Relaxed surfaces of Ag2Ti2PVO10 (Pna21)

Miller indices refer to the conventional cell with roughly a = 12.4 Å, b = 6.4 Å, c = 10.6 Å. A slab's termination, or an adsorbate's site, needn't be the most stable one. Unless it was free, the lattice is the bulk crystal's, which may come from another functional.

A (001) slab (8 Ag, 40 O, 4 P, 8 Ti and 4 V atoms), relaxed in r2SCAN+rVV10 with the first 26 atoms held:
64
Lattice="6.4372 0 0 0 12.3448 0 0 0 25.1497" pbc="T T F"
O 4.794 5.029 11.44
O 4.862 11.201 11.44
V 6.099 3.947 11.52
Ti 2.928 4.623 11.519
V 3.557 10.12 11.52
Ti 0.29 10.795 11.519
O 1.037 4.759 12.099
O 2.181 10.932 12.099
O 5.862 2.565 12.514
O 3.794 8.738 12.514
O 3.182 3.033 12.636
O 0.037 9.205 12.636
Ag 1.576 1.402 12.704
Ag 1.642 7.574 12.704
O 3.013 5.773 13.511
O 0.206 11.946 13.511
Ti 4.474 2.616 13.88
Ti 5.181 8.788 13.88
O 4.391 0.727 13.967
O 5.264 6.9 13.967
O 5.072 4.488 14.212
O 4.584 10.661 14.212
P 4.268 5.788 14.399
P 5.388 11.96 14.399
Ag 1.133 4.092 14.542
Ag 2.086 10.265 14.542
O 0.063 3.649 7.306
O 3.156 9.821 7.306
Ag 5.167 5.158 7.858
Ag 4.488 11.33 7.858
O 1.943 5.325 8.246
O 1.276 11.498 8.246
O 5.673 0.618 8.531
Ti 1.218 3.517 8.539
O 3.983 6.79 8.531
Ti 2 9.689 8.539
O 1.573 1.599 8.599
O 1.646 7.771 8.599
P 0.695 0.376 8.981
P 2.524 6.548 8.981
Ag 4.243 2.113 9.382
Ag 5.413 8.285 9.382
O 6.382 3.425 9.919
O 3.274 9.597 9.919
O 2.805 3.627 10.063
O 0.413 9.799 10.063
O 0.745 0.165 10.511
O 2.473 6.338 10.511
O 6.094 2.411 15.218
O 3.562 8.583 15.218
O 3.136 2.84 15.289
O 0.083 9.012 15.289
O 3.857 5.96 15.872
O 5.798 12.132 15.872
Ti 6.15 1.47 16.673
Ti 3.506 7.642 16.673
V 2.982 2.543 17.019
V 0.237 8.716 17.019
O 1.458 1.623 17.264
O 1.76 7.796 17.264
O 4.554 1.854 17.528
O 5.102 8.027 17.528
O 2.786 3.948 17.719
O 0.433 10.121 17.719

A (100) slab (8 Ag, 40 O, 4 P, 8 Ti and 4 V atoms), relaxed in r2SCAN+rVV10 with the first 22 atoms held:
64
Lattice="6.4372 0 0 0 10.5712 0 0 0 26.591" pbc="T T F"
V 0.339 0.086 11.07
Ag 5.305 3.108 11.215
O 1.365 2.778 11.612
Ti 3.509 0.086 11.746
O 5.4 0.665 11.882
Ag 1.642 6.556 11.893
O 1.643 0.006 12.152
O 5.264 7.819 12.568
O 3.424 2.077 12.896
P 2.169 2.966 12.911
O 2.539 4.452 13.069
O 3.899 9.738 13.522
O 3.013 7.362 13.695
P 4.268 8.251 13.68
O 1.173 2.533 14.023
O 4.794 5.292 14.439
Ag 4.795 1.27 14.698
O 1.037 5.95 14.709
Ti 2.928 5.371 14.845
O 5.072 8.064 14.979
Ag 1.133 8.394 15.376
V 6.099 5.371 15.521
O 5.939 10.053 7.713
Ag 4.202 0.712 7.849
O 2.501 1.941 7.905
O 5.225 5.366 8.109
O 0.784 7.851 8.085
O 2.381 5.695 8.163
P 6.103 8.798 8.502
Ag 2.677 8.954 8.647
O 4.803 7.994 8.706
Ti 0.513 5.585 8.851
V 3.765 5.287 9.031
O 0.79 3.926 9.303
Ti 2.082 2.409 9.488
O 3.618 3.751 9.709
O 0.597 1.08 9.779
O 6.399 9.11 10.11
O 3.272 1.14 10.331
O 0.034 6.416 10.41
O 3.695 6.302 10.487
Ti 4.929 7.629 10.743
O 3.696 9.048 10.868
O 2.741 3.763 15.723
Ti 1.509 2.344 15.848
O 2.742 1.016 16.104
O 6.403 1.13 16.18
O 3.166 6.425 16.26
O 0.038 3.824 16.481
O 5.84 6.365 16.812
O 2.819 9.037 16.882
Ti 4.355 7.695 17.103
O 5.648 9.212 17.288
V 2.672 0.001 17.56
Ti 5.925 0.299 17.74
O 1.634 2.708 17.885
Ag 3.761 3.669 17.944
P 0.334 3.512 18.089
O 4.056 0.41 18.428
O 1.213 0.081 18.482
O 5.653 2.566 18.506
Ag 2.236 5.998 18.742
O 3.936 7.227 18.686
O 0.498 4.768 18.878

A (011) slab (16 Ag, 80 O, 8 P, 16 Ti and 8 V atoms), relaxed in r2SCAN+rVV10 with the first 42 atoms held:
128
Lattice="12.3448 0 0 0 12.3769 0 0 0 26.9758" pbc="T T F"
P 5.788 1.943 11.431
O 3.033 4.015 11.441
P 0.385 8.132 11.431
O 3.14 10.203 11.441
O 5.773 3.355 12.041
O 10.932 4.994 12.017
O 0.399 9.544 12.041
O 7.586 11.182 12.017
O 8.573 1.479 12.389
O 9.944 7.667 12.389
O 5.945 0.866 12.52
O 0.227 7.054 12.52
Ag 1.402 4.791 12.848
Ag 7.574 4.757 12.792
Ag 10.943 10.946 12.792
Ag 4.77 10.98 12.848
O 2.877 1.842 12.883
O 3.296 8.031 12.883
O 4.759 5.589 12.994
O 1.413 11.777 12.994
Ti 7.722 0.283 13.33
Ti 10.795 6.472 13.33
Ag 10.265 2.956 13.369
Ag 8.252 9.145 13.369
V 2.225 0.61 13.868
V 3.947 6.799 13.868
O 9.205 5.65 14.128
O 9.312 11.839 14.128
Ag 4.092 3.452 14.183
Ag 2.08 9.641 14.183
O 11.946 4.815 14.438
O 6.571 11.004 14.438
O 2.565 6.073 14.587
O 3.607 12.261 14.587
O 7.316 1.322 14.883
O 1.143 1.357 14.941
O 5.029 7.545 14.941
O 11.201 7.51 14.883
O 9.049 3.372 15.396
O 9.468 9.561 15.396
Ti 8.788 5.26 15.879
Ti 9.729 11.449 15.879
O 4.614 2.554 7.144
O 1.558 8.742 7.144
O 3.409 5.04 7.304
O 2.764 11.229 7.304
Ag 3.908 0.598 7.382
Ag 2.264 6.787 7.382
Ag 1.165 0.397 8.035
Ag 5.007 6.586 8.035
V 3.879 3.642 8.151
V 2.293 9.83 8.151
O 2.549 2.829 9.006
O 3.623 9.017 9.006
O 11.898 1.382 9.123
O 6.619 7.571 9.123
O 4.995 4.179 9.385
O 11.605 4.631 9.397
O 1.177 10.367 9.385
O 6.912 10.82 9.397
O 8.99 0.182 9.776
O 9.528 6.371 9.776
O 9.155 3.586 10.094
O 9.362 9.774 10.094
V 10.346 4.877 10.314
V 8.171 11.066 10.314
O 2.338 0.322 10.438
O 6.966 1.849 10.435
O 3.834 6.51 10.438
O 11.551 8.037 10.435
Ti 8.86 1.816 10.546
Ti 9.657 8.004 10.546
P 11.983 1.298 10.621
P 6.534 7.486 10.621
O 4.495 1.693 10.672
O 1.677 7.882 10.672
Ti 2.622 2.28 10.764
Ti 3.55 8.469 10.764
Ti 4.594 5.034 10.991
Ti 1.578 11.222 10.991
O 6.385 6.013 11.112
O 12.132 12.201 11.112
O 0.757 2.209 11.222
O 5.415 8.398 11.222
O 10.702 1.844 11.311
O 7.816 8.032 11.311
V 8.319 1.965 16.038
P 12 4.759 15.975
V 10.198 8.154 16.038
P 6.517 10.948 15.975
O 2.476 3.651 16.144
O 3.696 9.84 16.144
O 6.934 5.237 16.258
O 11.584 11.425 16.258
Ti 2.651 5.632 16.363
Ti 3.521 11.821 16.363
O 9.653 0.961 16.477
Ti 1.578 2.147 16.518
O 10.669 5.294 16.505
O 8.865 7.15 16.477
Ti 4.595 8.336 16.518
O 7.848 11.483 16.505
O 12.212 3.322 16.552
O 0.774 5.647 16.599
O 6.305 9.51 16.552
O 5.399 11.836 16.599
O 4.526 5.051 16.743
O 1.647 11.24 16.743
O 3.013 1.063 17.039
O 3.16 7.251 17.039
P 5.846 5.549 17.345
P 0.326 11.738 17.345
O 7.324 2.399 17.357
O 11.193 8.588 17.357
O 0.35 0.878 17.627
O 5.822 7.067 17.627
Ag 10.649 2.49 18.072
O 8.921 4.759 18.145
Ag 7.868 8.678 18.072
O 9.596 10.947 18.145
O 6.172 4.759 18.633
O 0 10.948 18.633
Ti 7.76 3.576 18.733
Ti 10.757 9.764 18.733
Ag 9.011 0.431 19.089
Ag 9.506 6.62 19.089
O 8.607 2.431 19.77
O 9.91 8.62 19.77
